Relaxed structures: monolayer SnSe on Ga(010)

The learned potential PET-MAD placed the sheet on the contact. DFT then relaxed the sheet and the contact's outer planes.

The sheet on a slab of the contact (Ga176Se24Sn24), relaxed in r2SCAN+rVV10:
224
Lattice="4.1631 13.5008 0 -16.6526 0 0 0 0 32.9373" pbc="T T F"
Ga -16.202 0.627 6.98
Ga -13.436 0.614 6.98
Ga -7.002 1.841 6.98
Ga -9.768 1.854 6.98
Ga -3.334 3.081 6.98
Ga -0.568 3.068 6.98
Ga -13.552 4.309 6.98
Ga -10.786 4.296 6.98
Ga -7.119 5.536 6.98
Ga -4.352 5.523 6.98
Ga -0.685 6.763 6.98
Ga 2.082 6.75 6.98
Ga -10.903 7.991 6.98
Ga -8.137 7.978 6.98
Ga -4.469 9.218 6.98
Ga -1.703 9.205 6.98
Ga -11.922 10.432 6.98
Ga 1.965 10.445 6.98
Ga -8.254 11.673 6.98
Ga -5.488 11.66 6.98
Ga -1.82 12.9 6.98
Ga 0.946 12.887 6.98
Ga -11.092 0.013 8.505
Ga -8.326 0 8.505
Ga -4.659 1.24 8.505
Ga -1.892 1.227 8.505
Ga -14.877 2.468 8.505
Ga -12.111 2.455 8.505
Ga -8.443 3.695 8.505
Ga -5.677 3.682 8.505
Ga -2.009 4.922 8.505
Ga 0.757 4.909 8.505
Ga -12.228 6.15 8.505
Ga -9.462 6.137 8.505
Ga -5.794 7.377 8.505
Ga -3.028 7.364 8.505
Ga -13.246 8.591 8.505
Ga 0.64 8.604 8.505
Ga -9.578 9.832 8.505
Ga -6.812 9.819 8.505
Ga -0.378 11.046 8.505
Ga -3.145 11.059 8.505
Ga -10.597 12.273 8.505
Ga 3.289 12.286 8.505
Ga -7.875 0.627 10.918
Ga -5.109 0.614 10.918
Ga -15.328 1.841 10.918
Ga -1.442 1.854 10.918
Ga -11.66 3.081 10.918
Ga -8.894 3.068 10.918
Ga -5.226 4.309 10.918
Ga -2.46 4.296 10.918
Ga -12.679 5.523 10.918
Ga 1.208 5.536 10.918
Ga -9.011 6.763 10.918
Ga -6.245 6.75 10.918
Ga -2.577 7.991 10.918
Ga 0.189 7.978 10.918
Ga -12.796 9.218 10.918
Ga -10.029 9.205 10.918
Ga -6.362 10.445 10.918
Ga -3.595 10.432 10.918
Ga 0.072 11.673 10.918
Ga 2.838 11.66 10.918
Ga -10.146 12.9 10.918
Ga -7.38 12.887 10.918
Ga -2.766 0.013 12.322
Ga 0 0 12.322
Ga -12.985 1.24 12.322
Ga -10.219 1.227 12.322
Ga -6.551 2.468 12.322
Ga -3.785 2.455 12.322
Ga -14.003 3.682 12.322
Ga -0.117 3.695 12.322
Ga -10.335 4.922 12.322
Ga -7.569 4.909 12.322
Ga -3.901 6.15 12.322
Ga -1.135 6.137 12.322
Ga -14.12 7.377 12.322
Ga -11.354 7.364 12.322
Ga -7.686 8.604 12.322
Ga -4.92 8.591 12.322
Ga -1.252 9.832 12.322
Ga 1.514 9.819 12.322
Ga -8.705 11.046 12.322
Ga -11.471 11.059 12.322
Ga -5.037 12.286 12.322
Ga -2.271 12.273 12.322
Ga -16.202 0.627 14.702
Ga -13.436 0.614 14.702
Ga -7.002 1.841 14.702
Ga -9.768 1.854 14.702
Ga -3.334 3.081 14.702
Ga -0.568 3.068 14.702
Ga -13.552 4.309 14.702
Ga -10.786 4.296 14.702
Ga -7.119 5.536 14.702
Ga -4.352 5.523 14.702
Ga -0.685 6.763 14.702
Ga 2.082 6.75 14.702
Ga -10.903 7.991 14.702
Ga -8.137 7.978 14.702
Ga -4.469 9.218 14.702
Ga -1.703 9.205 14.702
Ga -11.922 10.432 14.702
Ga 1.965 10.445 14.702
Ga -8.254 11.673 14.702
Ga -5.488 11.66 14.702
Ga -1.82 12.9 14.702
Ga 0.946 12.887 14.702
Ga -11.092 0.013 16.084
Ga -8.326 0 16.084
Ga -4.659 1.24 16.084
Ga -1.892 1.227 16.084
Ga -14.877 2.468 16.084
Ga -12.111 2.455 16.084
Ga -8.443 3.695 16.084
Ga -5.677 3.682 16.084
Ga -2.009 4.922 16.084
Ga 0.757 4.909 16.084
Ga -12.228 6.15 16.084
Ga -9.462 6.137 16.084
Ga -5.794 7.377 16.084
Ga -3.028 7.364 16.084
Ga -13.246 8.591 16.084
Ga 0.64 8.604 16.084
Ga -9.578 9.832 16.084
Ga -6.812 9.819 16.084
Ga -0.378 11.046 16.084
Ga -3.145 11.059 16.084
Ga -10.597 12.273 16.084
Ga 3.289 12.286 16.084
Ga -1.158 2.116 18.345
Ga -7.926 0.717 18.449
Ga -8.994 3.055 18.412
Ga -6.336 6.657 18.418
Ga 0.122 7.961 18.447
Ga -2.562 8.059 18.43
Ga -12.648 9.234 18.436
Ga -10.013 9.15 18.424
Ga -10.044 13.011 18.404
Ga -5.249 0.686 18.483
Ga -15.245 1.814 18.466
Ga -11.637 2.941 18.508
Ga -5.163 4.269 18.457
Ga -2.467 4.301 18.461
Ga -12.62 5.426 18.495
Ga 1.383 5.565 18.464
Ga -8.972 6.689 18.454
Ga -3.682 10.457 18.464
Ga -6.355 10.608 18.47
Ga 2.713 11.572 18.462
Ga -0.079 11.687 18.483
Ga -7.371 13.023 18.501
Ga -2.729 0.257 19.175
Ga -5.1 8.563 19.634
Ga -1.018 6.052 19.727
Ga -3.865 6.209 19.674
Ga -13.991 7.516 19.702
Ga -7.754 8.698 19.748
Ga -11.427 11.146 19.659
Ga -0.105 0.009 19.791
Ga -7.599 4.837 19.835
Ga -11.242 7.258 19.814
Ga 1.327 9.81 19.77
Ga -6.524 2.509 19.882
Ga -13.904 3.525 19.879
Ga -8.715 11.125 19.851
Ga -2.338 12.292 19.897
Ga -10.188 1.263 20.025
Ga -3.693 2.539 20.011
Ga 0.126 3.761 19.994
Ga -10.352 4.8 20.049
Ga -1.45 9.819 19.973
Ga -4.987 12.399 19.96
Ga -12.944 1.103 20.23
Sn -1.424 7.722 21.925
Sn -9.396 7.828 21.865
Sn -1.491 2.972 22.2
Se -11.662 10.518 22.23
Sn -9.596 2.884 22.297
Se -7.518 5.743 22.317
Se -3.637 6.034 22.3
Se 0.872 10.411 22.294
Sn -13.752 7.115 22.424
Sn -5.643 7.979 22.391
Sn 2.883 12.398 22.383
Sn -9.518 12.534 22.436
Sn -5.444 2.958 22.505
Sn -1.456 12.322 22.591
Sn -13.808 3.305 22.748
Se -15.939 1.298 22.756
Se 0.867 5.46 22.839
Sn -5.432 12.284 22.798
Se -3.578 0.909 22.892
Se -11.79 5.389 22.894
Se -3.522 10.336 22.888
Se -7.506 10.517 22.878
Se -7.48 1.063 23.057
Se -11.715 1.276 23.113
Se -9.645 8.04 24.602
Se -1.25 7.996 24.655
Se -1.495 3.606 24.914
Se -13.711 8.076 24.883
Sn -11.614 9.937 24.97
Sn 0.812 9.854 25.008
Se -5.578 8.018 25.095
Se 2.851 12.387 25.137
Se -9.591 3.448 25.232
Se -5.481 3.655 25.24
Sn -7.636 5.358 25.201
Sn -3.47 5.496 25.17
Se -9.701 12.61 25.275
Se -1.365 12.303 25.433
Sn -15.945 0.899 25.466
Se -13.873 3.427 25.544
Sn 0.632 5.31 25.508
Sn -7.665 9.826 25.476
Sn -3.32 9.763 25.489
Se -5.478 12.534 25.543
Sn -3.436 0.633 25.584
Sn -11.695 5.219 25.597
Sn -7.534 0.793 25.776
Sn -11.76 0.916 25.808
